Relaxed structures: I41md TaP(001) on P4/nmm WO3(001)

5 cells of TaP(001) on 2 of WO3(001), with [120] along [110]; the film is strained by +1.1% and +1.1% in the plane and −0.8% along its normal. The learned potential PET-MAD placed the film on the substrate, for up to three pairs of terminations. DFT then relaxed up to 6 Å on each side of the interface, with the rest of the substrate held and the rest of the film rigid, and the same atoms of each slab alone.

The strained slab of I41md TaP(001) alone (25 P and 25 Ta atoms), relaxed in r2SCAN+rVV10:
50
Lattice="5.3025 5.3025 0 -5.3025 5.3025 0 0 0 25.6" pbc="T T F"
Ta -0.093 2.416 6.731
Ta -3.275 3.477 6.731
Ta 4.149 4.537 6.73
Ta 0.967 5.597 6.731
Ta -2.215 6.658 6.73
P 2.028 3.477 7.439
P -1.154 4.537 7.438
P -4.335 5.598 7.439
P 3.088 6.658 7.438
P -0.094 7.718 7.439
Ta 1.497 1.886 9.38
Ta -1.684 2.946 9.379
Ta 2.558 5.067 9.379
Ta -0.624 6.128 9.379
Ta 0.437 9.309 9.38
P -0.624 0.826 10.313
P 0.437 4.007 10.313
P -2.745 5.067 10.313
P 1.497 7.188 10.313
P -1.684 8.249 10.313
Ta 2.027 3.476 12.195
Ta -1.154 4.537 12.195
Ta -4.336 5.597 12.195
Ta 3.088 6.658 12.195
Ta -0.094 7.718 12.195
P -0.092 2.416 13.123
P -3.274 3.476 13.123
P 4.15 4.537 13.123
P 0.968 5.597 13.123
P -2.213 6.657 13.123
Ta -0.618 0.823 14.99
Ta 0.443 4.004 14.99
Ta -2.739 5.065 14.99
Ta 1.503 7.186 14.99
Ta -1.678 8.246 14.99
P 1.503 1.884 15.939
P -1.679 2.945 15.939
P 2.563 5.065 15.939
P -0.618 6.126 15.939
P 0.442 9.307 15.939
Ta -0.088 2.407 17.876
Ta -3.269 3.467 17.876
Ta 4.154 4.528 17.876
Ta 0.973 5.588 17.876
Ta -2.209 6.649 17.876
P 2.031 3.468 18.764
P -1.151 4.529 18.764
P -4.332 5.589 18.764
P 3.091 6.65 18.764
P -0.09 7.71 18.764
